Relaxed structures from a DFT study of one Mo atom on free-standing monolayer 1H-MoSe2 with a vacancy of one Mo and three of its Se neighbours (cut from the upper face)

They can include metastable forms and reference structures, such as a clean host or a free molecule. Learned potentials proposed many of the starting structures, and made any amorphous part.

A slab (Mo27Se51), relaxed in r2SCAN+rVV10:
78
Lattice="14.8664 8.5831 0 -14.8664 8.5831 0 0 0 17" pbc="T T F"
Se -3.33 13.337 6.746
Se 3.327 13.336 6.745
Se -13.269 7.74 6.752
Se -9.91 7.662 6.812
Se 9.906 7.662 6.812
Se 13.265 7.74 6.752
Se -0.002 13.369 6.801
Se -3.235 1.925 6.858
Se 3.231 1.925 6.858
Se -1.602 4.679 6.945
Se 1.598 4.679 6.945
Se -8.234 4.766 6.853
Se -4.925 4.763 6.899
Se 4.921 4.763 6.899
Se 8.23 4.766 6.853
Se -6.586 7.63 6.88
Se -3.269 7.605 6.926
Se 3.265 7.606 6.926
Se 6.582 7.63 6.881
Se -8.273 10.491 6.869
Se -4.938 10.478 6.882
Se -1.616 10.477 6.886
Se 1.612 10.477 6.886
Se 4.934 10.478 6.882
Se 8.269 10.491 6.869
Se -0.002 7.582 6.964
Mo -1.714 14.425 8.345
Mo 1.711 14.426 8.345
Mo -11.604 8.564 8.429
Mo 11.599 8.564 8.429
Mo -6.601 5.72 8.535
Mo 6.597 5.72 8.535
Mo -8.269 8.578 8.516
Mo 8.265 8.578 8.516
Mo -9.934 11.42 8.534
Mo -6.607 11.447 8.517
Mo 6.603 11.448 8.517
Mo 9.93 11.42 8.534
Mo -3.263 11.484 8.502
Mo -0.002 11.512 8.5
Mo 3.259 11.484 8.502
Mo -4.931 14.315 8.458
Mo 4.927 14.315 8.458
Mo -1.63 2.765 8.595
Mo 1.626 2.765 8.596
Mo -0.002 5.648 8.621
Mo -3.277 5.686 8.577
Mo 3.273 5.686 8.578
Mo -4.942 8.578 8.553
Mo -1.643 8.59 8.593
Mo 1.639 8.59 8.593
Mo 4.938 8.578 8.553
Mo -0.001 16.57 8.613
Se -0.002 1.484 10.031
Se -9.999 7.614 10.127
Se 9.995 7.614 10.127
Se -3.225 13.463 10.099
Se 3.221 13.462 10.099
Se -4.962 4.738 10.202
Se 4.958 4.738 10.202
Se -6.624 7.63 10.192
Se -3.305 7.618 10.229
Se 3.301 7.618 10.229
Se 6.62 7.63 10.192
Se -11.587 10.378 10.189
Se 11.582 10.378 10.189
Se -8.258 10.482 10.177
Se -4.925 10.527 10.17
Se 4.921 10.527 10.171
Se 8.254 10.482 10.177
Se -1.626 10.582 10.191
Se 1.622 10.582 10.191
Se -6.57 13.368 10.153
Se 6.566 13.369 10.153
Se -0.002 14.574 10.196
Se -1.663 4.653 10.254
Se 1.659 4.654 10.255
Se -0.002 7.609 10.251

A slab (Mo27Se51, net moment 2 μB), relaxed in r2SCAN+rVV10:
78
Lattice="14.8664 8.5831 0 -14.8664 8.5831 0 0 0 17" pbc="T T F"
Se -3.39 13.291 6.73
Se 3.387 13.291 6.73
Se -13.259 7.711 6.823
Se -9.906 7.652 6.843
Se 9.904 7.652 6.843
Se 13.257 7.71 6.823
Se -0.001 13.363 6.819
Se -3.254 1.908 6.871
Se 3.252 1.908 6.871
Se -8.214 4.749 6.875
Se 8.212 4.749 6.875
Se -4.925 4.758 6.92
Se 4.923 4.758 6.92
Se -6.593 7.619 6.906
Se -3.274 7.616 6.947
Se 3.272 7.617 6.947
Se 6.591 7.619 6.906
Se -8.275 10.478 6.895
Se -4.959 10.454 6.899
Se -1.612 10.486 6.929
Se 1.61 10.486 6.929
Se 4.957 10.454 6.899
Se 8.273 10.478 6.895
Se -1.622 4.702 6.95
Se 1.621 4.702 6.95
Se -0.001 7.585 6.988
Mo -1.826 14.339 8.354
Mo 1.824 14.34 8.354
Mo -11.587 8.547 8.46
Mo 11.585 8.547 8.46
Mo -8.272 8.566 8.546
Mo 8.269 8.566 8.547
Mo -6.616 11.43 8.542
Mo 6.614 11.431 8.542
Mo -3.3 11.464 8.52
Mo 3.297 11.464 8.52
Mo -0.001 11.551 8.542
Mo -4.952 14.295 8.478
Mo 4.95 14.295 8.478
Mo -1.692 2.795 8.6
Mo 1.691 2.795 8.6
Mo -0.001 5.639 8.63
Mo -6.593 5.71 8.559
Mo -3.28 5.697 8.592
Mo 3.278 5.697 8.592
Mo 6.591 5.71 8.559
Mo -4.952 8.567 8.578
Mo -1.645 8.59 8.617
Mo 1.643 8.59 8.617
Mo 4.95 8.567 8.578
Mo -9.929 11.412 8.556
Mo 9.927 11.412 8.556
Mo -0.001 16.217 8.714
Se -0.001 1.385 9.673
Se -3.289 13.416 10.141
Se 3.287 13.417 10.141
Se -0.001 14.053 10.104
Se -4.954 4.732 10.222
Se 4.952 4.732 10.222
Se -9.991 7.588 10.163
Se -6.628 7.617 10.221
Se 6.626 7.616 10.221
Se 9.989 7.588 10.163
Se -11.572 10.357 10.219
Se 11.571 10.357 10.219
Se -8.263 10.472 10.207
Se -4.942 10.507 10.2
Se 4.94 10.507 10.2
Se 8.261 10.472 10.208
Se -1.635 10.585 10.215
Se 1.633 10.585 10.215
Se -6.587 13.353 10.177
Se 6.585 13.353 10.177
Se -1.674 4.658 10.268
Se 1.673 4.658 10.268
Se -3.306 7.62 10.254
Se -0.001 7.601 10.27
Se 3.304 7.62 10.254

A slab (Mo27Se51, net moment 2 μB), relaxed in r2SCAN+rVV10:
78
Lattice="14.8664 8.5831 0 -14.8664 8.5831 0 0 0 17" pbc="T T F"
Se -1.829 16.034 6.56
Se 9.833 7.602 6.778
Se -3.326 13.252 6.822
Se -0.009 13.291 6.802
Se -2.903 1.839 6.89
Se 3.224 1.96 6.928
Se -8.243 4.777 6.909
Se 4.931 4.76 6.947
Se -6.577 7.618 6.941
Se 6.589 7.625 6.919
Se -9.926 7.685 6.886
Se -8.275 10.477 6.941
Se -4.946 10.454 6.937
Se 4.966 10.478 6.916
Se 8.343 10.493 6.905
Se -6.641 13.312 6.892
Se 3.281 13.351 6.851
Se -4.864 4.748 6.956
Se 1.589 4.71 7.014
Se -1.58 4.794 7.008
Se -3.266 7.612 7.003
Se 0.02 7.609 7.025
Se 3.285 7.605 6.971
Se -1.628 10.454 6.957
Se 1.657 10.473 6.955
Se -13.554 7.927 7.424
Mo -0.818 0.641 7.987
Mo 11.527 8.395 8.393
Mo -1.683 14.316 8.357
Mo 1.602 14.314 8.421
Mo -9.951 5.758 8.53
Mo -11.524 8.641 8.545
Mo 8.294 8.566 8.54
Mo 6.638 11.434 8.547
Mo -4.942 14.297 8.484
Mo -4.845 2.811 8.569
Mo 4.938 2.853 8.602
Mo -6.576 5.7 8.579
Mo 3.298 5.696 8.631
Mo 6.612 5.713 8.576
Mo -8.257 8.559 8.59
Mo -4.945 8.577 8.62
Mo 1.671 8.595 8.644
Mo 4.961 8.582 8.593
Mo -6.602 11.429 8.577
Mo -3.29 11.442 8.579
Mo 0.005 11.48 8.58
Mo 3.318 11.471 8.569
Mo 1.608 2.793 8.661
Mo -1.523 3 8.725
Mo -3.261 5.709 8.671
Mo 0.012 5.715 8.709
Mo -1.63 8.592 8.66
Se 11.663 10.307 10.143
Se -3.241 13.454 10.145
Se -0.04 13.559 10.128
Se -0.013 1.589 10.159
Se -4.939 4.692 10.247
Se -9.948 7.619 10.227
Se 6.647 7.633 10.224
Se 9.991 7.581 10.177
Se -8.252 10.477 10.239
Se 4.98 10.516 10.223
Se 8.325 10.482 10.192
Se -6.564 13.358 10.199
Se 3.223 13.445 10.163
Se 6.581 13.352 10.188
Se 1.681 4.685 10.311
Se 4.982 4.755 10.258
Se -6.606 7.599 10.253
Se -3.304 7.645 10.305
Se 3.334 7.625 10.281
Se 0.033 7.664 10.331
Se -11.583 10.427 10.28
Se -4.943 10.513 10.253
Se -1.632 10.548 10.269
Se 1.671 10.556 10.253
Se -1.633 4.814 10.44

A slab (Mo27Se51, net moment 2 μB), relaxed in r2SCAN+rVV10:
78
Lattice="14.8664 8.5831 0 -14.8664 8.5831 0 0 0 17" pbc="T T F"
Se 6.616 7.611 6.747
Se 10.014 7.668 6.727
Se -4.948 10.474 6.746
Se -6.594 13.337 6.724
Se -3.2 13.388 6.727
Se -3.193 1.896 6.791
Se -4.956 4.742 6.785
Se -1.595 4.651 6.834
Se 4.898 4.694 6.768
Se -6.651 7.608 6.785
Se -3.297 7.583 6.779
Se 0.003 7.551 6.812
Se 3.283 7.569 6.785
Se -8.333 10.445 6.768
Se -1.631 10.474 6.764
Se 1.648 10.47 6.785
Se 4.938 10.486 6.779
Se 8.275 10.483 6.764
Se 0.065 13.42 6.791
Se 3.25 13.426 6.834
Se 6.56 13.36 6.812
Se -1.35 16.365 6.795
Se 1.583 4.591 6.874
Se -10.08 7.626 6.874
Se -11.881 10.285 6.869
Mo -6.616 5.7 8.445
Mo -3.297 5.671 8.447
Mo 6.607 5.686 8.385
Mo -4.963 8.567 8.416
Mo -1.651 8.561 8.432
Mo 1.648 8.553 8.445
Mo 4.957 8.552 8.416
Mo 8.305 8.561 8.394
Mo 11.71 8.56 8.378
Mo -9.997 11.372 8.433
Mo -6.62 11.429 8.385
Mo 3.282 11.442 8.447
Mo 6.607 11.423 8.432
Mo 9.937 11.41 8.431
Mo -3.281 11.462 8.393
Mo 0.003 11.451 8.431
Mo -4.895 14.318 8.354
Mo -1.579 14.41 8.378
Mo -1.561 2.773 8.522
Mo -0.006 5.648 8.501
Mo 3.281 5.656 8.451
Mo -8.309 8.563 8.451
Mo -14.686 8.666 8.512
Mo 4.908 14.304 8.501
Mo 1.64 14.394 8.522
Mo 1.529 2.732 8.611
Mo -11.717 8.508 8.611
Se 6.641 7.591 10.044
Se 10.031 7.613 10.019
Se -4.952 10.506 10.044
Se -6.568 13.352 10.017
Se -3.239 13.43 10.019
Se -4.955 4.73 10.094
Se -1.674 4.698 10.142
Se 4.966 4.718 10.062
Se -6.615 7.624 10.086
Se -3.314 7.609 10.081
Se -0.008 7.611 10.108
Se 3.314 7.592 10.086
Se 8.275 10.448 10.071
Se 11.603 10.402 10.086
Se -8.279 10.491 10.061
Se -1.662 10.493 10.071
Se 1.638 10.477 10.094
Se 4.952 10.458 10.081
Se 3.251 13.334 10.142
Se 6.606 13.321 10.108
Se -0.037 13.398 10.085
Se 1.652 4.715 10.175
Se -9.938 7.623 10.175
Se -11.594 10.45 10.206
Se -0.079 1.773 10.276
Se 1.515 16.179 10.276

A slab (Mo27Se51, net moment 2 μB), relaxed in r2SCAN+rVV10:
78
Lattice="14.8664 8.5831 0 -14.8664 8.5831 0 0 0 17" pbc="T T F"
Se -0.002 13.229 6.637
Se -3.268 13.381 6.848
Se 3.265 13.381 6.847
Se -3.197 1.913 6.95
Se 3.195 1.912 6.95
Se -9.96 7.648 6.93
Se 9.958 7.648 6.93
Se -1.644 10.411 6.861
Se 1.642 10.411 6.861
Se -4.949 10.471 6.941
Se 4.947 10.47 6.941
Se -1.562 16.257 6.868
Se 1.56 16.256 6.869
Se -1.591 4.629 7.002
Se 1.589 4.629 7.001
Se -4.952 4.738 6.976
Se 4.95 4.738 6.975
Se -0.001 7.534 6.974
Se -6.62 7.613 6.965
Se -3.298 7.558 6.964
Se 3.296 7.558 6.964
Se 6.618 7.613 6.965
Se -8.282 10.477 6.961
Se 8.28 10.477 6.961
Se -6.585 13.352 6.959
Se 6.583 13.352 6.96
Mo -0.001 11.452 8.436
Mo 1.407 14.249 8.373
Mo -1.41 14.251 8.373
Mo -11.658 8.595 8.542
Mo 11.656 8.595 8.541
Mo -3.232 11.474 8.526
Mo 3.23 11.474 8.526
Mo -6.624 5.706 8.622
Mo -3.287 5.656 8.636
Mo 3.284 5.656 8.636
Mo 6.622 5.706 8.622
Mo -8.292 8.568 8.612
Mo -4.944 8.561 8.61
Mo -1.643 8.55 8.597
Mo 1.641 8.55 8.597
Mo 4.942 8.561 8.609
Mo 8.29 8.568 8.611
Mo -9.943 11.412 8.624
Mo -6.594 11.434 8.602
Mo 6.591 11.434 8.602
Mo 9.941 11.413 8.624
Mo -4.873 14.317 8.576
Mo 4.87 14.317 8.576
Mo -1.535 2.74 8.683
Mo 1.532 2.74 8.683
Mo -0.001 5.634 8.662
Mo -0.001 16.994 8.667
Se -3.056 13.436 10.13
Se 3.054 13.436 10.13
Se -10.036 7.623 10.227
Se 10.034 7.623 10.227
Se -4.883 10.517 10.222
Se 4.881 10.517 10.222
Se -1.59 10.556 10.173
Se 1.589 10.557 10.173
Se -6.536 13.354 10.247
Se 6.534 13.354 10.247
Se -4.964 4.734 10.28
Se -1.649 4.657 10.311
Se 1.647 4.657 10.311
Se 4.962 4.734 10.28
Se -6.622 7.623 10.268
Se -3.292 7.603 10.267
Se -0.001 7.6 10.27
Se 3.29 7.603 10.266
Se 6.62 7.623 10.268
Se -11.627 10.413 10.282
Se 11.624 10.413 10.282
Se -8.259 10.477 10.263
Se 8.257 10.477 10.263
Se 0 15.27 10.33
Se -0.001 1.646 10.363

A slab (Mo27Se51, net moment 2 μB), relaxed in r2SCAN+rVV10:
78
Lattice="14.8664 8.5831 0 -14.8664 8.5831 0 0 0 17" pbc="T T F"
Se -9.842 7.556 6.593
Se -6.592 7.622 6.749
Se -0.002 13.325 6.698
Se 3.274 13.313 6.703
Se 6.648 13.293 6.718
Se 1.509 16.234 6.721
Se -4.905 4.743 6.781
Se 8.261 4.782 6.825
Se -3.292 7.619 6.803
Se 3.294 7.607 6.839
Se 6.616 7.59 6.805
Se 10.027 7.657 6.823
Se 8.321 10.445 6.776
Se -8.377 10.502 6.793
Se -5 10.493 6.775
Se -1.672 10.483 6.792
Se 1.64 10.459 6.79
Se 4.962 10.454 6.76
Se -3.292 13.368 6.768
Se -3.099 1.902 6.87
Se 2.92 1.86 6.929
Se -1.577 4.731 6.893
Se 4.874 4.715 6.856
Se 1.566 4.807 6.891
Se -0.016 7.626 6.861
Mo -11.451 8.336 8.293
Mo 1.643 14.295 8.323
Mo 4.962 14.271 8.334
Mo -4.909 2.845 8.448
Mo -6.601 5.698 8.395
Mo -8.298 8.546 8.38
Mo -4.971 8.584 8.429
Mo 8.29 8.551 8.445
Mo -6.657 11.426 8.441
Mo 3.31 11.446 8.411
Mo 6.631 11.411 8.398
Mo -3.337 11.451 8.427
Mo -0.001 11.459 8.43
Mo -1.568 14.221 8.396
Mo 4.809 2.786 8.477
Mo -3.303 5.726 8.478
Mo 3.276 5.736 8.54
Mo 6.58 5.692 8.476
Mo -1.674 8.608 8.477
Mo 1.65 8.598 8.488
Mo 4.972 8.582 8.454
Mo 11.626 8.643 8.521
Mo -4.896 14.327 8.462
Mo 1.084 0.657 8.618
Mo -1.588 2.93 8.64
Mo -0.019 5.776 8.589
Mo 1.515 3.152 8.717
Se -1.046 16.448 9.131
Se 6.597 13.327 10.026
Se 3.288 13.408 10.017
Se 4.923 4.693 10.139
Se -4.985 4.759 10.091
Se -9.927 7.526 10.054
Se -6.643 7.611 10.051
Se 6.623 7.614 10.114
Se -3.346 7.654 10.118
Se 3.333 7.685 10.146
Se 9.98 7.658 10.126
Se -11.793 10.205 10.109
Se -8.345 10.435 10.073
Se -4.993 10.49 10.091
Se -1.674 10.539 10.096
Se 1.661 10.536 10.098
Se 4.97 10.514 10.078
Se 8.272 10.478 10.075
Se -6.591 13.34 10.098
Se -3.217 13.37 10.089
Se 0.081 13.409 10.084
Se -3.298 1.931 10.188
Se -1.714 4.838 10.23
Se -0.028 7.732 10.178
Se -0.024 2.073 10.407
Se 1.656 4.97 10.358

A slab (Mo27Se51, net moment 2 μB), relaxed in r2SCAN+rVV10:
78
Lattice="14.8664 8.5831 0 -14.8664 8.5831 0 0 0 17" pbc="T T F"
Se -8.278 4.779 6.724
Se -6.622 7.636 6.746
Se -10.02 7.693 6.727
Se 4.943 10.499 6.746
Se 3.194 13.413 6.727
Se 3.187 1.921 6.791
Se -4.904 4.719 6.767
Se 1.59 4.677 6.834
Se 4.95 4.767 6.785
Se 8.301 4.802 6.812
Se -3.288 7.594 6.785
Se -0.008 7.576 6.812
Se 3.291 7.608 6.779
Se 6.646 7.633 6.785
Se -13.522 7.806 6.795
Se -8.28 10.508 6.764
Se -4.944 10.512 6.779
Se -1.654 10.495 6.785
Se 1.626 10.5 6.764
Se 8.327 10.47 6.767
Se -0.071 13.445 6.791
Se -3.255 13.451 6.834
Se -2.99 1.726 6.869
Se -1.589 4.616 6.873
Se 10.075 7.651 6.873
Mo -4.875 2.814 8.433
Mo 4.924 2.852 8.431
Mo -6.612 5.711 8.385
Mo 3.291 5.697 8.447
Mo 6.61 5.725 8.445
Mo -9.977 5.76 8.354
Mo -11.716 8.585 8.378
Mo -8.311 8.586 8.393
Mo -4.962 8.577 8.416
Mo -1.653 8.579 8.445
Mo 1.646 8.586 8.432
Mo 4.957 8.592 8.416
Mo -6.613 11.448 8.432
Mo -3.288 11.467 8.447
Mo -0.008 11.476 8.431
Mo 3.275 11.487 8.393
Mo 6.615 11.454 8.385
Mo 1.574 14.435 8.378
Mo -0.186 0.107 8.512
Mo 1.556 2.798 8.522
Mo -3.286 5.681 8.451
Mo 0 5.673 8.501
Mo 9.953 5.746 8.501
Mo 8.303 8.588 8.451
Mo -1.645 14.419 8.523
Mo -1.534 2.757 8.611
Mo 11.712 8.534 8.611
Se -8.304 4.794 10.016
Se -10.036 7.638 10.019
Se -6.647 7.616 10.044
Se 4.947 10.53 10.044
Se 3.234 13.455 10.019
Se -4.971 4.743 10.061
Se 1.669 4.723 10.142
Se 4.949 4.755 10.094
Se -3.32 7.617 10.086
Se 0.003 7.636 10.108
Se 3.309 7.635 10.08
Se 6.61 7.649 10.086
Se -11.609 10.427 10.085
Se -8.281 10.473 10.071
Se -4.958 10.483 10.08
Se -1.643 10.502 10.094
Se 1.656 10.518 10.071
Se 8.274 10.517 10.061
Se -6.611 13.346 10.108
Se -3.256 13.359 10.142
Se 0.032 13.422 10.086
Se -3.278 1.893 10.206
Se -1.658 4.74 10.175
Se 9.933 7.648 10.175
Se 0.073 1.798 10.276
Se -1.52 16.204 10.276

A slab (Mo27Se51, net moment 2 μB), relaxed in r2SCAN+rVV10:
78
Lattice="14.8664 8.5831 0 -14.8664 8.5831 0 0 0 17" pbc="T T F"
Se -0.001 1.862 6.697
Se -13.255 7.653 6.698
Se 13.253 7.653 6.698
Se -3.283 1.895 6.87
Se 3.281 1.895 6.87
Se -1.665 4.754 6.902
Se 1.663 4.754 6.902
Se -9.919 7.648 6.902
Se 9.917 7.648 6.902
Se -3.286 13.349 6.902
Se 3.284 13.349 6.902
Se -0.001 13.377 6.87
Se -4.947 4.743 6.999
Se 4.945 4.743 6.999
Se -8.243 4.759 6.98
Se 8.241 4.759 6.98
Se -6.606 7.626 7.003
Se -3.303 7.634 7.003
Se 3.3 7.634 7.003
Se 6.604 7.626 7.003
Se -0.001 7.65 6.98
Se -8.287 10.496 7
Se -4.961 10.491 7.003
Se -1.635 10.512 6.999
Se 1.633 10.512 6.999
Se 4.959 10.491 7.003
Se 8.285 10.496 6.999
Mo -0.001 0 8.313
Mo -1.53 2.762 8.452
Mo 1.528 2.762 8.452
Mo -11.712 8.527 8.452
Mo 11.71 8.527 8.452
Mo -1.628 14.462 8.452
Mo 1.626 14.462 8.452
Mo -4.878 2.816 8.633
Mo 4.876 2.816 8.633
Mo -9.953 5.746 8.57
Mo -3.283 5.689 8.628
Mo -0.001 5.675 8.57
Mo 3.281 5.689 8.628
Mo 9.951 5.746 8.57
Mo -8.3 8.582 8.628
Mo 8.298 8.582 8.628
Mo -3.286 11.48 8.628
Mo -0.001 11.535 8.633
Mo 3.284 11.48 8.628
Mo -6.603 5.71 8.653
Mo 6.601 5.71 8.653
Mo -4.956 8.584 8.663
Mo -1.644 8.594 8.653
Mo 1.642 8.594 8.653
Mo 4.955 8.584 8.663
Mo -6.622 11.447 8.653
Mo 6.62 11.447 8.653
Se -3.002 1.733 10.183
Se 3 1.733 10.183
Se -1.586 4.615 10.198
Se 1.584 4.615 10.198
Se -10.079 7.649 10.199
Se 10.077 7.649 10.198
Se -3.205 13.487 10.199
Se 3.203 13.487 10.199
Se -0.001 13.701 10.183
Se -4.917 4.726 10.294
Se 4.915 4.726 10.294
Se -8.308 4.796 10.276
Se 8.306 4.797 10.276
Se -6.64 7.629 10.303
Se -3.288 7.603 10.302
Se -0.001 7.575 10.276
Se 3.286 7.603 10.302
Se 6.638 7.629 10.302
Se -8.317 10.479 10.294
Se -4.942 10.519 10.303
Se -1.635 10.546 10.294
Se 1.633 10.547 10.294
Se 4.94 10.519 10.302
Se 8.315 10.479 10.294

A slab (Mo27Se51, net moment 2 μB), relaxed in r2SCAN+rVV10:
78
Lattice="14.8664 8.5831 0 -14.8664 8.5831 0 0 0 17" pbc="T T F"
Se -13.269 7.755 6.724
Se 13.277 7.755 6.724
Se -3.273 13.368 6.823
Se 0.004 13.387 6.792
Se 3.28 13.368 6.824
Se -3.221 1.907 6.914
Se 3.229 1.906 6.915
Se -8.248 4.775 6.891
Se -4.926 4.766 6.928
Se 4.933 4.766 6.928
Se 8.255 4.774 6.891
Se -6.597 7.638 6.919
Se 6.604 7.638 6.919
Se -9.938 7.674 6.857
Se 9.946 7.674 6.857
Se -8.271 10.499 6.905
Se -4.934 10.489 6.912
Se -1.619 10.496 6.938
Se 1.626 10.496 6.938
Se 4.941 10.489 6.913
Se 8.278 10.499 6.905
Se -1.593 4.663 6.982
Se 1.6 4.663 6.982
Se -3.269 7.609 6.956
Se 0.004 7.585 6.983
Se 3.277 7.608 6.956
Mo -1.616 14.465 8.387
Mo 1.623 14.465 8.387
Mo -9.95 5.753 8.498
Mo 9.957 5.754 8.497
Mo -11.661 8.538 8.477
Mo 11.669 8.538 8.477
Mo -3.274 11.486 8.547
Mo 3.281 11.486 8.547
Mo 0.004 16.957 8.489
Mo -1.574 2.735 8.623
Mo 1.581 2.735 8.623
Mo -4.928 2.845 8.569
Mo -6.604 5.722 8.567
Mo -3.277 5.683 8.607
Mo 0.004 5.654 8.647
Mo 3.285 5.683 8.607
Mo 6.611 5.722 8.567
Mo -8.284 8.592 8.553
Mo -4.943 8.587 8.583
Mo -1.636 8.592 8.615
Mo 1.644 8.591 8.615
Mo 4.951 8.587 8.583
Mo 8.291 8.592 8.552
Mo -9.931 11.428 8.569
Mo -6.599 11.452 8.554
Mo 0.004 11.544 8.565
Mo 6.606 11.452 8.554
Se -3.199 13.489 10.124
Se 3.206 13.489 10.125
Se 0.003 13.719 10.13
Se 0.004 1.559 10.206
Se -4.957 4.748 10.236
Se 4.964 4.748 10.236
Se -8.306 4.795 10.187
Se -10.017 7.628 10.166
Se -6.628 7.636 10.22
Se 6.635 7.636 10.22
Se 10.025 7.628 10.165
Se -11.605 10.389 10.209
Se 11.612 10.389 10.209
Se -8.259 10.493 10.214
Se -4.929 10.529 10.214
Se 4.936 10.529 10.214
Se 8.266 10.493 10.214
Se -1.632 10.567 10.231
Se 1.639 10.567 10.231
Se -6.553 13.378 10.187
Se -1.649 4.65 10.274
Se 1.656 4.65 10.274
Se -3.299 7.621 10.253
Se 0.004 7.616 10.276
Se 3.307 7.621 10.253

A slab (Mo27Se51, net moment 2 μB), relaxed in r2SCAN+rVV10:
78
Lattice="14.8664 8.5831 0 -14.8664 8.5831 0 0 0 17" pbc="T T F"
Se 1.836 16.039 6.56
Se -9.826 7.606 6.779
Se 0.015 13.296 6.802
Se 3.332 13.257 6.823
Se 2.91 1.844 6.89
Se -3.219 1.966 6.93
Se -4.925 4.765 6.949
Se 8.248 4.783 6.91
Se -6.583 7.63 6.921
Se 6.583 7.623 6.943
Se 9.932 7.69 6.888
Se -8.337 10.498 6.905
Se -4.96 10.483 6.917
Se 4.952 10.459 6.94
Se 8.281 10.482 6.943
Se 6.647 13.317 6.894
Se -3.276 13.356 6.852
Se -1.584 4.715 7.014
Se 1.585 4.799 7.009
Se 4.87 4.753 6.956
Se -3.279 7.61 6.972
Se -0.014 7.615 7.026
Se 3.272 7.617 7.004
Se -1.652 10.478 6.956
Se 1.634 10.46 6.958
Se 13.56 7.933 7.424
Mo 0.825 0.645 7.99
Mo -11.52 8.4 8.393
Mo -1.596 14.319 8.421
Mo 1.689 14.321 8.358
Mo 9.957 5.763 8.531
Mo -8.288 8.571 8.541
Mo 11.53 8.646 8.546
Mo -6.632 11.439 8.548
Mo 4.948 14.302 8.485
Mo 4.851 2.816 8.569
Mo -4.932 2.858 8.604
Mo -6.606 5.719 8.579
Mo -3.292 5.702 8.633
Mo 6.582 5.705 8.58
Mo -4.956 8.587 8.595
Mo -1.665 8.601 8.646
Mo 4.951 8.582 8.622
Mo 8.262 8.564 8.592
Mo 3.296 11.447 8.58
Mo 6.608 11.434 8.58
Mo -3.312 11.476 8.57
Mo 0.001 11.485 8.581
Mo -1.603 2.799 8.662
Mo 1.529 3.005 8.725
Mo -0.006 5.721 8.71
Mo 3.267 5.714 8.671
Mo 1.635 8.597 8.661
Se -11.657 10.312 10.143
Se 3.247 13.46 10.146
Se 0.045 13.565 10.128
Se 0.019 1.594 10.16
Se 4.944 4.697 10.247
Se -9.986 7.586 10.178
Se -6.642 7.639 10.226
Se 9.954 7.624 10.229
Se -8.32 10.487 10.193
Se -4.974 10.522 10.225
Se 8.258 10.482 10.241
Se -6.575 13.357 10.189
Se 6.569 13.363 10.201
Se -3.217 13.45 10.163
Se -1.675 4.69 10.312
Se -4.976 4.761 10.26
Se -3.329 7.63 10.283
Se 3.309 7.649 10.306
Se 6.612 7.603 10.254
Se -0.028 7.669 10.332
Se 11.589 10.432 10.282
Se 4.948 10.518 10.255
Se -1.665 10.561 10.254
Se 1.637 10.553 10.27
Se 1.639 4.819 10.44
